Relaxed structures from a DFT study of CCC adsorbed on Rh(211)

They can include metastable forms and reference structures, such as a clean host or a free molecule. Learned potentials proposed many of the starting structures, and made any amorphous part.

A slab (C3Rh72), relaxed in rev-vdW-DF2 with the first 36 atoms held:
75
Lattice="10.4379 0 0 -2.0876 10.227 0 0 0 22.5" pbc="T T F"
Rh 9.394 0.852 6
Rh 7.307 2.557 6
Rh 5.219 4.261 6
Rh 3.131 5.966 6
Rh 1.044 7.67 6
Rh -1.044 9.375 6
Rh 3.479 0 6.778
Rh 1.392 1.704 6.778
Rh -0.696 3.409 6.778
Rh 7.654 5.114 6.778
Rh 5.567 6.818 6.778
Rh 3.479 8.523 6.778
Rh 5.915 0.852 7.556
Rh 3.827 2.557 7.556
Rh 1.74 4.261 7.556
Rh -0.348 5.966 7.556
Rh 8.002 7.67 7.556
Rh 5.915 9.375 7.556
Rh 0 0 8.334
Rh 8.35 1.704 8.334
Rh 6.263 3.409 8.334
Rh 4.175 5.114 8.334
Rh 2.088 6.818 8.334
Rh 0 8.523 8.334
Rh 2.436 0.852 9.112
Rh 0.348 2.557 9.112
Rh 8.698 4.261 9.112
Rh 6.611 5.966 9.112
Rh 4.523 7.67 9.112
Rh 2.436 9.375 9.112
Rh 6.959 0 9.89
Rh 4.871 1.704 9.89
Rh 2.783 3.409 9.89
Rh 0.696 5.114 9.89
Rh -1.392 6.818 9.89
Rh 6.959 8.523 9.89
Rh 7.308 2.534 10.632
Rh 5.205 4.251 10.641
Rh 3.117 5.957 10.645
Rh 1.036 7.664 10.648
Rh -1.048 9.37 10.649
Rh 9.381 0.835 10.658
Rh 1.371 1.681 11.402
Rh 9.704 3.382 11.431
Rh 7.65 5.106 11.382
Rh 5.556 6.786 11.423
Rh 3.462 8.5 11.41
Rh 1.375 10.205 11.402
Rh 5.911 0.837 12.168
Rh 3.806 2.552 12.177
Rh 1.725 4.264 12.175
Rh -0.353 5.981 12.171
Rh 8.005 7.665 12.179
Rh 5.915 9.356 12.182
Rh 6.248 3.435 12.918
Rh 4.133 5.1 12.998
Rh 2.081 6.824 13.033
Rh 0 8.543 13.047
Rh 8.342 10.225 13.036
Rh 8.367 1.7 13.164
Rh 2.447 0.852 13.706
Rh 0.371 2.551 13.715
Rh 4.492 7.62 13.7
Rh 2.422 9.355 13.707
Rh 8.748 4.294 13.793
Rh 6.567 5.988 13.836
Rh 2.743 3.384 14.422
Rh 0.694 5.096 14.424
Rh -1.372 6.862 14.431
Rh 6.918 8.475 14.428
Rh 4.864 1.757 14.483
Rh 4.855 10.097 14.496
C 6.964 4.278 14.711
C 7.093 1.765 14.771
C 6.488 2.986 15.044

A slab (C3Rh72), relaxed in rev-vdW-DF2 with the first 36 atoms held:
75
Lattice="10.4379 0 0 -2.0876 10.227 0 0 0 22.5" pbc="T T F"
Rh 9.394 0.852 6
Rh 7.307 2.557 6
Rh 5.219 4.261 6
Rh 3.131 5.966 6
Rh 1.044 7.67 6
Rh -1.044 9.375 6
Rh 3.479 0 6.778
Rh 1.392 1.704 6.778
Rh -0.696 3.409 6.778
Rh 7.654 5.114 6.778
Rh 5.567 6.818 6.778
Rh 3.479 8.523 6.778
Rh 5.915 0.852 7.556
Rh 3.827 2.557 7.556
Rh 1.74 4.261 7.556
Rh -0.348 5.966 7.556
Rh 8.002 7.67 7.556
Rh 5.915 9.375 7.556
Rh 0 0 8.334
Rh 8.35 1.704 8.334
Rh 6.263 3.409 8.334
Rh 4.175 5.114 8.334
Rh 2.088 6.818 8.334
Rh 0 8.523 8.334
Rh 2.436 0.852 9.112
Rh 0.348 2.557 9.112
Rh 8.698 4.261 9.112
Rh 6.611 5.966 9.112
Rh 4.523 7.67 9.112
Rh 2.436 9.375 9.112
Rh 6.959 0 9.89
Rh 4.871 1.704 9.89
Rh 2.783 3.409 9.89
Rh 0.696 5.114 9.89
Rh -1.392 6.818 9.89
Rh 6.959 8.523 9.89
Rh 7.302 2.541 10.636
Rh 3.122 5.955 10.645
Rh 1.04 7.663 10.65
Rh 9.383 0.833 10.652
Rh 5.206 4.245 10.655
Rh -1.049 9.364 10.65
Rh 1.372 1.677 11.4
Rh 9.714 3.392 11.41
Rh 7.646 5.106 11.39
Rh 5.557 6.784 11.428
Rh 3.469 8.5 11.408
Rh 1.376 10.204 11.397
Rh 5.915 0.848 12.188
Rh 3.81 2.546 12.182
Rh 1.728 4.266 12.172
Rh -0.353 5.979 12.167
Rh 7.999 7.663 12.185
Rh 5.902 9.373 12.207
Rh 8.388 1.677 12.99
Rh 6.247 3.409 12.956
Rh 4.135 5.105 13.008
Rh 2.091 6.827 13.046
Rh 0.006 8.53 13.047
Rh 8.342 10.207 13.032
Rh 2.427 0.841 13.693
Rh 0.352 2.544 13.697
Rh 4.511 7.643 13.702
Rh 2.422 9.348 13.691
Rh 8.763 4.262 13.776
Rh 6.579 5.969 13.845
Rh 2.727 3.38 14.419
Rh 0.694 5.089 14.418
Rh -1.369 6.845 14.43
Rh 6.926 8.481 14.436
Rh 4.782 1.724 14.514
Rh 4.9 10.201 14.517
C 7.006 4.241 14.729
C 6.583 2.993 15.127
C 6.62 1.666 15.334

A slab (C3Rh72), relaxed in rev-vdW-DF2 with the first 36 atoms held:
75
Lattice="10.4379 0 0 -2.0876 10.227 0 0 0 22.5" pbc="T T F"
Rh 9.394 0.852 6
Rh 7.307 2.557 6
Rh 5.219 4.261 6
Rh 3.131 5.966 6
Rh 1.044 7.67 6
Rh -1.044 9.375 6
Rh 3.479 0 6.778
Rh 1.392 1.704 6.778
Rh -0.696 3.409 6.778
Rh 7.654 5.114 6.778
Rh 5.567 6.818 6.778
Rh 3.479 8.523 6.778
Rh 5.915 0.852 7.556
Rh 3.827 2.557 7.556
Rh 1.74 4.261 7.556
Rh -0.348 5.966 7.556
Rh 8.002 7.67 7.556
Rh 5.915 9.375 7.556
Rh 0 0 8.334
Rh 8.35 1.704 8.334
Rh 6.263 3.409 8.334
Rh 4.175 5.114 8.334
Rh 2.088 6.818 8.334
Rh 0 8.523 8.334
Rh 2.436 0.852 9.112
Rh 0.348 2.557 9.112
Rh 8.698 4.261 9.112
Rh 6.611 5.966 9.112
Rh 4.523 7.67 9.112
Rh 2.436 9.375 9.112
Rh 6.959 0 9.89
Rh 4.871 1.704 9.89
Rh 2.783 3.409 9.89
Rh 0.696 5.114 9.89
Rh -1.392 6.818 9.89
Rh 6.959 8.523 9.89
Rh 9.39 0.836 10.635
Rh 5.21 4.25 10.645
Rh 7.293 2.54 10.655
Rh 3.128 5.958 10.65
Rh 1.039 7.659 10.65
Rh -1.055 9.355 10.652
Rh 1.364 1.687 11.41
Rh 9.733 3.401 11.39
Rh 7.644 5.08 11.428
Rh 5.557 6.796 11.408
Rh 3.464 8.5 11.397
Rh 1.372 10.2 11.399
Rh 5.898 0.842 12.182
Rh 3.816 2.561 12.172
Rh 1.735 4.274 12.167
Rh -0.351 5.959 12.185
Rh 7.99 7.668 12.207
Rh 5.916 9.37 12.188
Rh 8.334 1.704 12.956
Rh 6.223 3.401 13.009
Rh 4.179 5.123 13.046
Rh 2.094 6.825 13.048
Rh -0.008 8.503 13.032
Rh -2.05 10.2 12.99
Rh 2.44 0.839 13.697
Rh 6.599 5.938 13.702
Rh 4.509 7.644 13.691
Rh 2.427 9.363 13.693
Rh 0.412 2.557 13.776
Rh 8.667 4.265 13.845
Rh 4.814 1.675 14.419
Rh 2.782 3.384 14.418
Rh 0.719 5.141 14.43
Rh 9.014 6.777 14.436
Rh 6.87 0.019 14.514
Rh 6.987 8.495 14.517
C 9.094 2.537 14.731
C 8.672 1.288 15.126
C 6.62 10.188 15.333

A slab (C3Rh72), relaxed in rev-vdW-DF2 with the first 36 atoms held:
75
Lattice="10.4379 0 0 -2.0876 10.227 0 0 0 22.5" pbc="T T F"
Rh 9.394 0.852 6
Rh 7.307 2.557 6
Rh 5.219 4.261 6
Rh 3.131 5.966 6
Rh 1.044 7.67 6
Rh -1.044 9.375 6
Rh 3.479 0 6.778
Rh 1.392 1.704 6.778
Rh -0.696 3.409 6.778
Rh 7.654 5.114 6.778
Rh 5.567 6.818 6.778
Rh 3.479 8.523 6.778
Rh 5.915 0.852 7.556
Rh 3.827 2.557 7.556
Rh 1.74 4.261 7.556
Rh -0.348 5.966 7.556
Rh 8.002 7.67 7.556
Rh 5.915 9.375 7.556
Rh 0 0 8.334
Rh 8.35 1.704 8.334
Rh 6.263 3.409 8.334
Rh 4.175 5.114 8.334
Rh 2.088 6.818 8.334
Rh 0 8.523 8.334
Rh 2.436 0.852 9.112
Rh 0.348 2.557 9.112
Rh 8.698 4.261 9.112
Rh 6.611 5.966 9.112
Rh 4.523 7.67 9.112
Rh 2.436 9.375 9.112
Rh 6.959 0 9.89
Rh 4.871 1.704 9.89
Rh 2.783 3.409 9.89
Rh 0.696 5.114 9.89
Rh -1.392 6.818 9.89
Rh 6.959 8.523 9.89
Rh 5.21 4.25 10.645
Rh 1.029 7.663 10.635
Rh 9.384 0.845 10.65
Rh 7.3 2.551 10.65
Rh 3.118 5.949 10.654
Rh -1.061 9.36 10.652
Rh 1.369 1.68 11.4
Rh 9.723 3.389 11.397
Rh 7.635 5.099 11.408
Rh 5.536 6.801 11.428
Rh 3.474 8.512 11.39
Rh 1.38 10.196 11.41
Rh 5.928 0.85 12.167
Rh 3.834 2.546 12.172
Rh 1.733 4.242 12.182
Rh -0.353 5.965 12.188
Rh 8.003 7.657 12.207
Rh 5.908 9.37 12.185
Rh 8.356 1.712 13.048
Rh 6.271 3.414 13.046
Rh 4.175 5.072 13.009
Rh 2.09 6.802 12.956
Rh -0.034 8.554 12.99
Rh 8.333 10.215 13.032
Rh 2.422 0.853 13.697
Rh 0.338 2.546 13.693
Rh 8.675 4.243 13.691
Rh 6.585 5.948 13.702
Rh 4.532 7.639 13.845
Rh 2.423 9.438 13.776
Rh 6.98 0.028 14.43
Rh 4.847 1.697 14.418
Rh 2.766 3.348 14.419
Rh 6.924 8.483 14.436
Rh 0.733 5.03 14.514
Rh 9.014 6.84 14.516
C 2.752 7.712 14.73
C 1.615 7.046 15.127
C 0.306 6.819 15.334
